Relaxed structures: P3121 GeO2(10-11) on I4/mmm Ba4Sb2O(001)

3 cells of GeO2(10-11) on 4 of Ba4Sb2O(001), with [01-1-1] along [010]; the film is strained by +4.9% and +0.5% in the plane and −1.1% along its normal. The learned potential PET-MAD placed the film on the substrate, for up to three pairs of terminations. DFT then relaxed up to 6 Å on each side of the interface, with the rest of the substrate held and the rest of the film rigid, and the same atoms of each slab alone.

The interface (48 Ba, 54 Ge, 120 O and 24 Sb atoms), relaxed in r2SCAN+rVV10:
246
Lattice="10.5025 0 0 0 10.5025 0 0 0 60.48" pbc="T T F"
Ba 0 0.003 7.438
Ba 5.251 0.003 7.438
Ba 0 5.254 7.438
Ba 5.251 5.254 7.438
Sb 2.627 2.626 8.005
Sb 7.878 2.626 8.005
Sb 2.627 7.878 8.005
Sb 7.878 7.878 8.005
O 0.005 0.003 10.074
O 5.257 0.003 10.074
O 0.005 5.254 10.074
O 5.257 5.254 10.074
Ba 2.623 0 10.422
Ba 7.874 0 10.422
Ba 0.003 2.629 10.425
Ba 5.254 2.629 10.425
Ba 2.623 5.251 10.422
Ba 7.874 5.251 10.422
Ba 0.003 7.88 10.425
Ba 5.254 7.88 10.425
Sb 2.626 2.626 13.059
Sb 7.877 2.626 13.059
Sb 2.626 7.877 13.059
Sb 7.877 7.877 13.059
Ba 0 0 13.659
Ba 5.251 0 13.659
Ba 0 5.251 13.659
Ba 5.251 5.251 13.659
Ba 2.626 2.626 16.558
Ba 7.877 2.626 16.558
Ba 2.626 7.877 16.558
Ba 7.877 7.877 16.558
Sb 0 0 17.158
Sb 5.251 0 17.158
Sb 0 5.251 17.158
Sb 5.251 5.251 17.158
Ba 2.626 0 19.667
Ba 7.877 0 19.667
Ba 0 2.626 19.667
O 2.626 2.626 19.667
Ba 5.251 2.626 19.667
O 7.877 2.626 19.667
Ba 2.626 5.251 19.667
Ba 7.877 5.251 19.667
Ba 0 7.877 19.667
O 2.626 7.877 19.667
Ba 5.251 7.877 19.667
O 7.877 7.877 19.667
Sb 0 0 22.175
Sb 5.251 0 22.175
Sb 0 5.251 22.175
Sb 5.251 5.251 22.175
Ba 2.626 2.626 22.775
Ba 7.877 2.626 22.775
Ba 2.626 7.877 22.775
Ba 7.877 7.877 22.775
Ba 0 0 25.674
Ba 5.251 0 25.674
Ba 0 5.251 25.674
Ba 5.251 5.251 25.674
Sb 2.626 2.626 26.274
Sb 7.877 2.626 26.274
Sb 2.626 7.877 26.274
Sb 7.877 7.877 26.274
O 0.029 5.275 28.305
O 0.033 10.472 28.336
O 5.224 5.252 28.509
O 5.238 10.47 28.488
Ba 0.011 2.629 28.622
Ba 5.314 2.614 28.607
Ba 7.909 10.492 28.595
Ba 2.618 0.018 28.714
Ba 7.925 5.224 28.708
Ba 0.004 7.87 28.72
Ba 2.587 5.235 28.886
Ba 5.251 7.857 28.85
Sb 8.046 2.474 30.849
Sb 2.346 2.541 31.443
Sb 2.549 8.018 31.367
Sb 7.974 8.047 31.399
Ba 5.474 0.176 31.92
Ba 10.417 0.053 31.969
Ba 5.702 4.41 32.149
Ba 10.041 5.019 32.655
O 1.631 8.896 33.111
O 5.145 2.202 33.416
O 7.798 5.372 33.579
Ge 8.268 8.803 33.945
Ge 1.681 2.273 34.027
O 8.277 0.133 34.102
O 0.169 1.29 34.326
O 1.29 6.41 34.346
O 8.288 2.953 34.44
O 4.864 10.163 34.425
Ge 1.054 8.143 34.583
O 0.997 3.807 34.652
Ge 4.931 5.755 34.731
O 9.812 8.362 34.718
Ge 4.587 1.423 34.833
Ge 9.013 1.481 35.02
O 7 8.284 35.04
Ge 7.722 4.542 35.095
O 2.864 1.607 35.169
O 4.319 7.4 35.31
O 3.552 4.721 35.365
Ge 1.898 5.129 35.412
Ge 5.357 8.782 35.418
O 6.174 4.824 35.849
O 1.837 8.78 35.995
O 5.604 1.689 36.212
O 9 4.993 36.235
O 8.907 1.683 36.76
O 1.353 5.554 37
O 5.269 9.227 37.1
O 1.519 2.822 37.722
Ge 1.606 8.896 37.733
O 8.453 9.724 37.721
O 5.001 6.35 37.77
Ge 5.196 1.898 37.9
Ge 8.654 5.293 37.927
O 1.187 0.056 38.079
Ge 8.273 0.896 38.198
O 4.658 3.525 38.214
O 8.182 6.959 38.163
Ge 4.704 8.012 38.232
O 3.783 0.96 38.336
Ge 1.139 4.426 38.315
O 0.239 7.963 38.278
O 7.266 4.393 38.471
Ge 2.119 1.433 38.61
Ge 5.604 4.938 38.605
O 3.001 8.274 38.587
Ge 9.078 8.374 38.623
O 6.64 1.317 38.705
O 9.997 4.668 38.87
O 9.25 1.361 39.581
O 2.248 4.862 39.581
O 5.749 8.363 39.581
O 1.826 1.812 40.296
O 5.327 5.313 40.296
O 8.828 8.814 40.296
O 5.157 2.626 41.084
O 8.658 6.127 41.084
O 1.657 9.628 41.084
Ge 8.816 1.669 41.252
Ge 1.814 5.17 41.252
Ge 5.315 8.671 41.252
O 8.319 3.34 41.486
O 1.317 6.841 41.486
O 4.818 10.341 41.486
Ge 1.356 0.777 41.62
Ge 4.857 4.277 41.62
Ge 8.357 7.778 41.62
O 7.407 0.745 41.73
O 0.406 4.246 41.73
O 3.906 7.747 41.73
Ge 5.742 1.238 41.983
Ge 9.243 4.739 41.983
Ge 2.241 8.24 41.983
O 10.209 1.101 42.157
O 3.207 4.602 42.157
O 6.708 8.103 42.157
O 2.405 1.204 42.95
O 5.906 4.705 42.95
O 9.407 8.206 42.95
O 5.484 1.655 43.665
O 8.985 5.156 43.665
O 1.983 8.657 43.665
O 8.815 2.47 44.453
O 1.813 5.97 44.453
O 5.314 9.471 44.453
Ge 1.971 1.512 44.621
Ge 5.472 5.013 44.621
Ge 8.973 8.514 44.621
O 1.474 3.183 44.855
O 4.975 6.684 44.855
O 8.476 10.185 44.855
Ge 5.013 0.62 44.989
Ge 8.514 4.121 44.989
Ge 1.513 7.621 44.989
O 0.562 0.589 45.099
O 4.063 4.09 45.099
O 7.564 7.59 45.099
Ge 9.4 1.082 45.352
Ge 2.398 4.583 45.352
Ge 5.899 8.084 45.352
O 3.364 0.945 45.526
O 6.864 4.446 45.526
O 10.365 7.946 45.526
O 6.063 1.048 46.319
O 9.564 4.549 46.319
O 2.562 8.049 46.319
O 9.141 1.499 47.035
O 2.14 5 47.035
O 5.641 8.5 47.035
O 1.97 2.313 47.823
O 5.471 5.814 47.823
O 8.972 9.314 47.823
Ge 5.642 1.439 47.959
Ge 9.143 4.94 47.959
Ge 2.141 8.44 47.959
O 5.262 3.115 48.082
O 8.763 6.616 48.082
O 1.761 10.116 48.082
Ge 8.805 0.45 48.367
Ge 1.804 3.951 48.367
Ge 5.304 7.452 48.367
O 4.294 0.522 48.545
O 7.794 4.023 48.545
O 0.793 7.524 48.545
Ge 2.599 0.975 48.793
Ge 6.1 4.476 48.793
Ge 9.6 7.977 48.793
O 7.083 0.845 48.987
O 0.081 4.346 48.987
O 3.582 7.847 48.987
O 9.95 0.826 49.587
O 2.949 4.327 49.587
O 6.449 7.828 49.587
O 2.269 1.43 50.417
O 5.769 4.931 50.417
O 9.27 8.432 50.417
Ge 6.63 0.849 50.948
O 5.662 2.25 50.853
Ge 10.131 4.35 50.948
O 9.163 5.75 50.853
Ge 3.129 7.851 50.948
O 2.161 9.251 50.853
O 9.211 2.926 51.201
O 2.209 6.427 51.201
O 5.71 9.928 51.201
Ge 9.686 1.234 51.288
Ge 2.684 4.735 51.288
Ge 6.185 8.236 51.288
O 8.133 0.549 51.736
O 1.131 4.05 51.736
O 4.632 7.551 51.736
Ge 2.155 0.319 51.845
Ge 5.656 3.82 51.845
Ge 9.157 7.321 51.845
O 0.439 0.626 52.269
O 3.94 4.127 52.269
O 7.441 7.628 52.269
O 3.315 0.346 53.015
O 6.816 3.847 53.015
O 10.316 7.348 53.015

The strained slab of P3121 GeO2(10-11) alone (54 Ge and 108 O atoms), relaxed in r2SCAN+rVV10:
162
Lattice="10.5025 0 0 0 10.5025 0 0 0 33.6" pbc="T T F"
O 3.101 1.8 7.226
O 1.566 9.53 7.248
O 6.565 5.353 7.261
O 8.07 2.989 7.824
O 1.281 6.582 7.862
O 4.758 9.949 7.873
O 0.032 1.341 7.952
O 3.598 4.738 8.085
Ge 1.624 2.018 8.215
O 1.118 3.699 8.336
Ge 5.117 5.531 8.319
Ge 1.189 8.324 8.308
O 4.619 7.196 8.363
O 8.091 0.255 8.45
Ge 3.925 0.853 8.49
Ge 7.491 4.484 8.505
Ge 8.996 1.75 8.615
Ge 1.981 5.204 8.633
O 7.121 8.267 8.823
Ge 5.398 8.662 8.854
O 9.982 8.379 9.089
Ge 8.52 9.235 9.153
O 2.449 1.055 9.509
O 5.195 1.628 9.472
O 8.805 5.132 9.473
O 6.036 4.588 9.557
O 2.181 8.401 9.808
O 8.962 2.063 10.361
O 1.922 5.461 10.373
O 5.018 9.083 10.503
O 8.592 9.769 11.059
Ge 5.088 1.845 11.206
O 1.45 2.772 11.207
Ge 8.654 5.368 11.213
O 4.985 6.314 11.202
Ge 1.705 8.807 11.409
O 8.217 7.061 11.463
Ge 8.291 1.054 11.605
Ge 1.276 4.459 11.635
O 4.685 3.476 11.678
O 1.144 10.444 11.712
Ge 4.634 7.935 11.765
O 3.799 0.922 11.937
O 6.597 1.239 11.92
O 7.338 4.487 11.948
Ge 2.103 1.375 12.044
O 10.098 4.829 12.016
Ge 5.626 4.9 12.041
O 0.324 7.868 11.951
Ge 9.184 8.345 12.107
O 3.036 8.237 12.401
O 9.251 1.357 13.02
O 2.25 4.858 13.02
O 5.75 8.359 13.02
O 1.827 1.808 13.735
O 5.328 5.309 13.735
O 8.829 8.81 13.735
O 5.158 2.623 14.523
O 8.659 6.123 14.523
O 1.658 9.624 14.523
Ge 8.817 1.665 14.691
Ge 1.816 5.166 14.691
Ge 5.316 8.667 14.691
O 8.32 3.336 14.925
O 1.318 6.837 14.925
O 4.819 10.338 14.925
Ge 1.357 0.773 15.059
Ge 4.858 4.274 15.059
Ge 8.359 7.774 15.059
O 7.408 0.742 15.169
O 0.407 4.242 15.169
O 3.907 7.743 15.169
Ge 5.744 1.235 15.422
Ge 9.244 4.736 15.422
Ge 2.243 8.236 15.422
O 10.21 1.098 15.596
O 3.208 4.598 15.596
O 6.709 8.099 15.596
O 2.406 1.201 16.389
O 5.907 4.702 16.389
O 9.408 8.202 16.389
O 5.485 1.652 17.104
O 8.986 5.153 17.104
O 1.984 8.653 17.104
O 8.816 2.466 17.892
O 1.814 5.967 17.892
O 5.315 9.467 17.892
Ge 1.972 1.509 18.061
Ge 5.473 5.01 18.061
Ge 8.974 8.51 18.061
O 1.475 3.179 18.294
O 4.976 6.68 18.294
O 8.477 10.181 18.294
Ge 5.014 0.616 18.428
Ge 8.515 4.117 18.428
Ge 1.514 7.618 18.428
O 0.563 0.585 18.538
O 4.064 4.086 18.538
O 7.565 7.587 18.538
Ge 9.401 1.078 18.791
Ge 2.399 4.579 18.791
Ge 5.9 8.08 18.791
O 3.365 0.941 18.965
O 6.865 4.442 18.965
O 10.366 7.943 18.965
O 6.064 1.044 19.759
O 9.565 4.545 19.759
O 2.563 8.046 19.759
O 9.142 1.495 20.474
O 2.141 4.996 20.474
O 5.642 8.497 20.474
O 1.971 2.309 21.262
O 5.472 5.81 21.262
O 8.973 9.311 21.262
Ge 5.643 1.435 21.398
Ge 9.144 4.936 21.398
Ge 2.142 8.437 21.398
O 5.263 3.111 21.521
O 8.764 6.612 21.521
O 1.762 10.113 21.521
Ge 8.806 0.447 21.806
Ge 1.805 3.947 21.806
Ge 5.305 7.448 21.806
O 4.295 0.519 21.985
O 7.795 4.02 21.985
O 0.794 7.521 21.985
Ge 2.6 0.971 22.232
Ge 6.101 4.472 22.232
Ge 9.601 7.973 22.232
O 7.084 0.842 22.426
O 0.082 4.342 22.426
O 3.583 7.843 22.426
O 9.951 0.823 23.026
O 2.95 4.323 23.026
O 6.45 7.824 23.026
O 2.27 1.426 23.856
O 5.771 4.927 23.856
O 9.271 8.428 23.856
O 5.663 2.246 24.292
O 9.164 5.747 24.292
O 2.162 9.248 24.292
Ge 6.631 0.845 24.387
Ge 10.132 4.346 24.387
Ge 3.13 7.847 24.387
O 9.212 2.922 24.64
O 2.21 6.423 24.64
O 5.711 9.924 24.64
Ge 9.687 1.23 24.727
Ge 2.686 4.731 24.727
Ge 6.186 8.232 24.727
O 8.134 0.545 25.175
O 1.132 4.046 25.175
O 4.633 7.547 25.175
Ge 2.156 0.315 25.284
Ge 5.657 3.816 25.284
Ge 9.158 7.317 25.284
O 0.441 0.623 25.708
O 3.941 4.123 25.708
O 7.442 7.624 25.708
O 3.316 0.343 26.454
O 6.817 3.844 26.454
O 10.318 7.344 26.454
